Relaxed structures: P4/nmm BiOBr(001) on P63/m PrBr3(10-11)

4 cells of BiOBr(001) on 1 of PrBr3(10-11), with [010] along [1-210]; the film is strained by +4.2% and +1.1% in the plane and −3.4% along its normal. The learned potential PET-MAD placed the film on the substrate, for up to three pairs of terminations. DFT then relaxed up to 6 Å on each side of the interface, with the rest of the substrate held and the rest of the film rigid, and the same atoms of each slab alone.

The interface (24 Bi, 54 Br, 24 O and 10 Pr atoms), relaxed in r2SCAN+rVV10:
112
Lattice="7.9343 0 0 3.9672 8.1819 0 0 0 56" pbc="T T F"
Br 2.136 4.344 7.137
Br 0.475 0.663 7.245
Br 6.793 5.592 7.839
Pr 3.987 6.105 8.663
Pr 7.955 3.01 9.116
Br 4.83 3.143 9.354
Br 6.644 0.238 10.17
Br 9.764 5.004 10.62
Br 2.063 1.433 10.848
Br 5.277 6.157 11.391
Br 7.098 3.226 12.123
Pr 3.97 3.5 12.312
Pr 7.934 0.372 12.967
Br 4.808 0.665 13.156
Br 10.641 5.921 13.909
Br 1.865 2.499 14.342
Br 6.069 7.145 14.7
Br 5.228 3.723 15.133
Br 7.093 0.797 15.886
Pr 3.967 1.09 16.075
Pr 3.967 6.143 16.697
Br 8.776 6.436 16.887
Br 2.706 3.51 17.64
Br 1.865 0.088 18.072
Br 6.069 4.734 18.431
Br 5.228 1.312 18.863
Br 11.06 6.568 19.616
Pr 7.934 6.861 19.806
Pr 3.97 3.739 20.446
Br 8.783 4.027 20.627
Br 2.687 1.088 21.362
Br 5.847 5.824 21.784
Br 6.084 2.271 22.112
Br 9.23 7.057 22.641
Br 3.131 4.167 23.388
Pr 7.89 4.323 23.539
Pr 3.908 1.204 24.115
Br 1.092 1.744 24.656
Br 6.829 6.673 25.096
Br 5.869 2.941 25.482
Br 3.958 0.748 27.572
Br 7.901 0.577 27.746
Br 8.069 4.687 27.714
Br 3.895 4.845 27.688
Bi 1.989 2.735 29.207
Bi 5.971 2.676 29.184
Bi 9.988 6.75 29.203
Bi 5.945 6.802 29.203
O 2.003 0.64 30.38
O 5.953 0.679 30.383
O 3.988 2.705 30.403
O 7.948 2.699 30.413
O 5.965 4.749 30.373
O 9.94 4.74 30.409
O 3.992 6.781 30.425
O 7.936 6.796 30.409
Bi 3.986 0.637 31.598
Bi 7.951 0.68 31.596
Bi 4.003 4.715 31.617
Bi 7.932 4.778 31.605
Br 1.996 2.699 33.093
Br 5.963 2.699 33.093
Br 5.963 6.79 33.093
Br 9.931 6.79 33.093
Br 3.982 0.653 35.563
Br 7.949 0.653 35.563
Br 3.982 4.744 35.563
Br 7.949 4.744 35.563
Bi 1.998 2.699 37.06
Bi 5.965 2.699 37.06
Bi 5.965 6.79 37.06
Bi 9.932 6.79 37.06
O 1.996 0.652 38.253
O 5.963 0.652 38.253
O 3.982 2.7 38.28
O 7.949 2.7 38.28
O 5.963 4.742 38.253
O 9.93 4.742 38.253
O 3.982 6.791 38.28
O 7.949 6.791 38.28
Bi 3.979 0.653 39.473
Bi 7.946 0.653 39.473
Bi 3.979 4.744 39.473
Bi 7.946 4.744 39.473
Br 1.996 2.699 40.965
Br 5.963 2.699 40.965
Br 5.963 6.79 40.965
Br 9.931 6.79 40.965
Br 3.982 0.653 43.435
Br 7.949 0.653 43.435
Br 3.982 4.744 43.435
Br 7.949 4.744 43.435
Bi 1.992 2.697 44.926
Bi 5.959 2.697 44.926
Bi 5.959 6.788 44.926
Bi 9.927 6.788 44.926
O 1.996 0.651 46.114
O 5.963 0.651 46.114
O 3.979 2.7 46.144
O 7.946 2.7 46.144
O 5.963 4.742 46.114
O 9.93 4.742 46.114
O 3.979 6.791 46.144
O 7.946 6.791 46.144
Bi 3.972 0.645 47.328
Bi 7.939 0.645 47.328
Bi 3.972 4.736 47.328
Bi 7.939 4.736 47.328
Br 1.996 2.707 48.871
Br 5.963 2.707 48.871
Br 5.963 6.798 48.871
Br 9.931 6.798 48.871

The slab of P63/m PrBr3(10-11) alone (30 Br and 10 Pr atoms), relaxed in r2SCAN+rVV10:
40
Lattice="7.9343 0 0 3.9672 8.1819 0 0 0 32" pbc="T T F"
Br 2.136 4.344 6.752
Br 0.475 0.663 6.861
Br 6.793 5.592 7.454
Pr 3.987 6.105 8.278
Pr 7.955 3.01 8.731
Br 4.83 3.143 8.969
Br 6.644 0.238 9.786
Br 9.764 5.004 10.236
Br 2.063 1.433 10.464
Br 5.277 6.157 11.007
Br 7.098 3.226 11.738
Pr 3.97 3.5 11.928
Pr 7.934 0.372 12.582
Br 4.808 0.665 12.772
Br 10.641 5.921 13.525
Br 1.865 2.499 13.957
Br 6.069 7.145 14.316
Br 5.228 3.723 14.748
Br 7.093 0.797 15.502
Pr 3.967 1.09 15.691
Pr 3.967 6.143 16.313
Br 8.776 6.436 16.502
Br 2.706 3.51 17.255
Br 1.865 0.088 17.688
Br 6.069 4.734 18.046
Br 5.228 1.312 18.479
Br 11.06 6.568 19.232
Pr 7.934 6.861 19.421
Pr 3.966 3.753 20.057
Br 8.774 4.025 20.241
Br 2.665 1.102 20.952
Br 5.865 5.83 21.497
Br 6.098 2.274 21.712
Br 9.234 7.06 22.16
Br 3.097 4.145 22.979
Pr 7.913 4.275 23.199
Pr 3.947 1.185 23.65
Br 1.138 1.673 24.386
Br 7.409 6.635 25.019
Br 5.783 2.92 25.144

The strained slab of P4/nmm BiOBr(001) alone (24 Bi, 24 Br and 24 O atoms), relaxed in r2SCAN+rVV10:
72
Lattice="7.9343 0 0 3.9672 8.1819 0 0 0 34.56" pbc="T T F"
Br 3.985 0.666 6.673
Br 7.952 0.667 6.672
Br 3.985 4.76 6.671
Br 7.952 4.76 6.672
Bi 2.001 2.661 8.214
Bi 5.968 2.66 8.215
Bi 5.968 6.751 8.215
Bi 9.935 6.752 8.215
O 2.005 0.645 9.4
O 5.971 0.645 9.401
O 3.988 2.684 9.429
O 7.955 2.685 9.429
O 5.971 4.736 9.4
O 9.937 4.736 9.4
O 3.988 6.776 9.428
O 7.955 6.777 9.428
Bi 3.988 0.631 10.619
Bi 7.956 0.63 10.619
Bi 3.988 4.721 10.618
Bi 7.955 4.721 10.619
Br 2.004 2.693 12.11
Br 5.971 2.693 12.11
Br 5.971 6.784 12.11
Br 9.938 6.784 12.11
Br 3.99 0.646 14.58
Br 7.957 0.646 14.58
Br 3.99 4.737 14.58
Br 7.957 4.737 14.58
Bi 2.006 2.692 16.077
Bi 5.973 2.692 16.077
Bi 5.973 6.783 16.077
Bi 9.94 6.783 16.077
O 2.004 0.645 17.27
O 5.971 0.645 17.27
O 3.99 2.693 17.297
O 7.957 2.693 17.297
O 5.971 4.736 17.27
O 9.938 4.736 17.27
O 3.99 6.784 17.297
O 7.957 6.784 17.297
Bi 3.987 0.647 18.49
Bi 7.954 0.647 18.49
Bi 3.987 4.738 18.49
Bi 7.954 4.738 18.49
Br 2.004 2.693 19.982
Br 5.971 2.693 19.982
Br 5.971 6.784 19.982
Br 9.938 6.784 19.982
Br 3.99 0.646 22.453
Br 7.957 0.646 22.453
Br 3.99 4.737 22.453
Br 7.957 4.737 22.453
Bi 2 2.691 23.943
Bi 5.967 2.691 23.943
Bi 5.967 6.782 23.943
Bi 9.934 6.782 23.943
O 2.004 0.644 25.132
O 5.971 0.644 25.132
O 5.971 4.735 25.132
O 9.938 4.735 25.132
O 3.987 2.693 25.162
O 7.954 2.693 25.162
O 3.987 6.784 25.162
O 7.954 6.784 25.162
Bi 3.98 0.638 26.345
Bi 7.947 0.638 26.345
Bi 3.98 4.729 26.345
Bi 7.947 4.729 26.345
Br 2.004 2.7 27.889
Br 5.972 2.7 27.889
Br 5.971 6.791 27.889
Br 9.939 6.791 27.889
